Relaxed structures: P42/nmc ZrO2(001) on I4/mmm Ba2ZrO4(001)

5 cells of ZrO2(001) on 4 of Ba2ZrO4(001), with [2-10] along [010]; the film is strained by +4.0% and +4.0% in the plane and −1.3% along its normal. The learned potential PET-MAD placed the film on the substrate, for up to three pairs of terminations. DFT then relaxed up to 6 Å on each side of the interface, with the rest of the substrate held and the rest of the film rigid, and the same atoms of each slab alone.

The interface (24 Ba, 118 O and 47 Zr atoms), relaxed in r2SCAN+rVV10:
189
Lattice="8.3632 0 0 0 8.3632 0 0 0 51.2" pbc="T T F"
O 4.17 0.004 6.8
O 8.352 0.004 6.8
O 4.17 4.186 6.8
O 8.352 4.186 6.8
Ba 2.094 2.093 6.918
Ba 6.276 2.093 6.918
Ba 2.094 6.275 6.918
Ba 6.276 6.275 6.918
Zr 4.179 0.002 8.864
Zr 8.36 0.002 8.864
O 4.175 2.093 8.87
O 8.357 2.093 8.87
O 2.086 4.179 8.868
Zr 4.179 4.184 8.864
O 6.268 4.179 8.868
Zr 8.36 4.184 8.864
O 4.175 6.275 8.87
O 8.357 6.275 8.87
O 2.086 8.36 8.868
O 6.268 8.36 8.868
Ba 2.088 2.091 10.873
Ba 6.269 2.091 10.873
Ba 2.088 6.273 10.873
Ba 6.269 6.273 10.873
O 4.176 0.008 11.014
O 8.358 0.008 11.014
O 4.176 4.19 11.014
O 8.358 4.19 11.014
O 2.091 2.091 13.477
O 6.272 2.091 13.477
O 2.091 6.272 13.477
O 6.272 6.272 13.477
Ba 0 0 13.614
Ba 4.182 0 13.614
Ba 0 4.182 13.614
Ba 4.182 4.182 13.614
O 2.091 0 15.596
O 6.272 0 15.596
O 0 2.091 15.596
Zr 2.091 2.091 15.596
O 4.182 2.091 15.596
Zr 6.272 2.091 15.596
O 2.091 4.182 15.596
O 6.272 4.182 15.596
O 0 6.272 15.596
Zr 2.091 6.272 15.596
O 4.182 6.272 15.596
Zr 6.272 6.272 15.596
Ba 0 0 17.578
Ba 4.182 0 17.578
Ba 0 4.182 17.578
Ba 4.182 4.182 17.578
O 2.091 2.091 17.715
O 6.272 2.091 17.715
O 2.091 6.272 17.715
O 6.272 6.272 17.715
O 8.357 0.011 20.108
O 0.011 4.179 20.136
O 4.189 0.007 20.18
Ba 2.04 2.162 20.356
Ba 6.327 2.154 20.35
O 4.176 4.178 20.377
Ba 2.041 6.201 20.35
Ba 6.321 6.199 20.357
Zr 4.182 0 22.131
O 0.012 2.098 22.207
O 8.355 6.265 22.19
O 6.233 0.024 22.296
O 6.247 4.16 22.327
O 2.131 8.336 22.278
Zr 8.362 8.362 22.26
O 2.121 4.193 22.355
Zr 8.362 4.18 22.362
Zr 4.187 4.178 22.483
O 4.157 2.037 22.607
O 4.209 6.322 22.583
O 0.011 0.002 24.226
O 8.346 4.199 24.327
Ba 1.823 6.211 24.42
Ba 1.977 1.906 24.495
Ba 6.556 2.145 24.454
Ba 6.379 6.454 24.504
O 4.225 4.207 24.817
O 2.785 8.109 25.938
O 5.707 0.238 26.041
O 2.333 3.223 26.685
O 6.079 5.21 26.739
O 7.817 1.909 26.785
O 0.643 6.523 26.763
Zr 4.204 4.203 26.909
Zr 2.291 7.429 27.629
Zr 6.168 0.985 27.702
Zr 0.943 2.567 27.922
Zr 7.519 5.87 27.915
O 5.031 2.683 27.985
O 3.332 5.703 28.015
O 1.673 0.785 28.674
O 0.064 4.229 28.731
O 6.896 7.657 28.723
O 4.328 0.103 29.15
O 7.596 1.805 29.443
O 2.458 3.28 29.445
O 0.938 6.715 29.413
O 6.072 5.243 29.488
Zr 3.455 1.645 30.188
Zr 1.829 5.009 30.241
Zr 0.158 0.045 30.259
Zr 6.865 3.496 30.3
Zr 5.234 6.875 30.269
O 5.021 2.779 31.032
O 3.396 6.161 31.017
O 1.667 1.206 31.212
O 0.015 4.597 31.246
O 6.679 7.982 31.254
O 4.024 0.642 32.002
O 7.322 2.456 32.081
O 2.354 4.079 32.068
O 5.679 5.766 32.071
O 0.67 7.403 32.05
Zr 2.184 0.195 32.983
Zr 5.529 1.868 32.983
Zr 0.512 3.541 32.983
Zr 3.857 5.213 32.983
Zr 7.202 6.886 32.983
O 6.37 0.196 33.976
O 1.352 1.869 33.976
O 4.698 3.541 33.976
O 8.043 5.214 33.976
O 3.025 6.887 33.976
O 3.862 1.032 34.556
O 7.207 2.704 34.556
O 2.189 4.377 34.556
O 5.535 6.05 34.556
O 0.516 7.722 34.556
Zr 8.038 1.031 35.55
Zr 3.02 2.704 35.55
Zr 6.365 4.376 35.55
Zr 1.348 6.049 35.55
Zr 4.693 7.722 35.55
O 6.367 0.192 36.543
O 1.35 1.865 36.543
O 4.695 3.538 36.543
O 8.04 5.21 36.543
O 3.022 6.883 36.543
O 3.858 1.029 37.122
O 7.203 2.702 37.122
O 2.185 4.375 37.122
O 5.53 6.047 37.122
O 0.512 7.72 37.122
Zr 2.184 0.195 38.115
Zr 5.529 1.868 38.115
Zr 0.512 3.541 38.115
Zr 3.857 5.213 38.115
Zr 7.202 6.886 38.115
O 6.066 0.044 39.029
O 1.048 1.716 39.029
O 4.394 3.389 39.029
O 7.739 5.061 39.029
O 2.721 6.734 39.029
O 3.207 0.691 39.96
O 6.552 2.364 39.96
O 1.534 4.037 39.96
O 4.879 5.709 39.96
O 8.225 7.382 39.96
Zr 7.139 0.601 40.833
Zr 2.121 2.273 40.833
Zr 5.467 3.946 40.833
Zr 0.449 5.619 40.833
Zr 3.794 7.291 40.833
O 0.608 1.194 41.653
O 3.953 2.866 41.653
O 7.299 4.539 41.653
O 2.281 6.212 41.653
O 5.626 7.884 41.653
O 6.701 1.536 42.773
O 1.683 3.209 42.773
O 5.028 4.882 42.773
O 0.01 6.554 42.773
O 3.356 8.227 42.773
Zr 5.16 0.433 43.559
Zr 0.143 2.105 43.559
Zr 3.488 3.778 43.559
Zr 6.833 5.451 43.559
Zr 1.815 7.123 43.559
O 0.944 0.509 44.387
O 4.289 2.182 44.387
O 7.635 3.854 44.387
O 2.617 5.527 44.387
O 5.962 7.2 44.387

The strained slab of P42/nmc ZrO2(001) alone (70 O and 35 Zr atoms), relaxed in r2SCAN+rVV10:
105
Lattice="8.3632 0 0 0 8.3632 0 0 0 30.72" pbc="T T F"
O 5.2 0.641 6.535
O 0.183 2.313 6.535
O 3.528 3.986 6.535
O 6.873 5.659 6.535
O 1.855 7.331 6.535
Zr 6.945 1.514 7.355
Zr 1.927 3.187 7.355
Zr 5.272 4.859 7.355
Zr 0.254 6.532 7.355
Zr 3.599 8.205 7.355
O 2.505 1.386 8.147
O 5.85 3.059 8.147
O 0.833 4.731 8.147
O 4.178 6.404 8.147
O 7.523 8.077 8.147
O 4.512 0.31 9.257
O 7.857 1.983 9.258
O 2.84 3.656 9.257
O 6.185 5.328 9.257
O 1.167 7.001 9.258
Zr 0.097 0.158 10.086
Zr 3.442 1.831 10.086
Zr 6.787 3.503 10.086
Zr 1.77 5.176 10.086
Zr 5.115 6.848 10.086
O 1.675 1.243 10.956
O 5.021 2.915 10.956
O 0.003 4.588 10.956
O 3.348 6.261 10.956
O 6.693 7.934 10.956
O 4 0.745 11.874
O 7.346 2.418 11.874
O 2.328 4.091 11.874
O 5.673 5.763 11.874
O 0.655 7.436 11.874
Zr 2.175 0.211 12.795
Zr 5.52 1.884 12.795
Zr 0.502 3.557 12.795
Zr 3.847 5.229 12.795
Zr 7.193 6.902 12.795
O 6.361 0.212 13.787
O 1.343 1.885 13.787
O 4.688 3.557 13.787
O 8.033 5.23 13.787
O 3.015 6.903 13.787
O 3.852 1.048 14.367
O 7.198 2.72 14.367
O 2.18 4.393 14.367
O 5.525 6.066 14.367
O 0.507 7.738 14.367
Zr 8.029 1.047 15.361
Zr 3.011 2.72 15.361
Zr 6.356 4.392 15.361
Zr 1.338 6.065 15.361
Zr 4.683 7.738 15.361
O 6.358 0.208 16.354
O 1.34 1.881 16.354
O 4.685 3.553 16.354
O 8.031 5.226 16.354
O 3.013 6.899 16.354
O 3.848 1.045 16.933
O 7.194 2.718 16.933
O 2.176 4.391 16.933
O 5.521 6.063 16.933
O 0.503 7.736 16.933
Zr 2.175 0.211 17.927
Zr 5.52 1.884 17.927
Zr 0.502 3.557 17.927
Zr 3.847 5.229 17.927
Zr 7.193 6.902 17.927
O 6.057 0.059 18.841
O 1.039 1.732 18.841
O 4.384 3.405 18.841
O 7.729 5.077 18.841
O 2.711 6.75 18.841
O 3.197 0.707 19.771
O 6.542 2.38 19.771
O 1.524 4.052 19.771
O 4.87 5.725 19.771
O 8.215 7.398 19.771
Zr 7.13 0.617 20.644
Zr 2.112 2.289 20.644
Zr 5.457 3.962 20.644
Zr 0.439 5.635 20.644
Zr 3.785 7.307 20.644
O 0.599 1.21 21.464
O 3.944 2.882 21.464
O 7.289 4.555 21.464
O 2.271 6.228 21.464
O 5.617 7.9 21.464
O 6.691 1.552 22.584
O 1.673 3.225 22.584
O 5.019 4.898 22.584
O 0.001 6.57 22.584
O 3.346 8.243 22.584
Zr 5.151 0.449 23.37
Zr 0.133 2.121 23.37
Zr 3.478 3.794 23.37
Zr 6.824 5.466 23.37
Zr 1.806 7.139 23.37
O 0.934 0.525 24.198
O 4.28 2.198 24.198
O 7.625 3.87 24.198
O 2.607 5.543 24.198
O 5.952 7.216 24.198
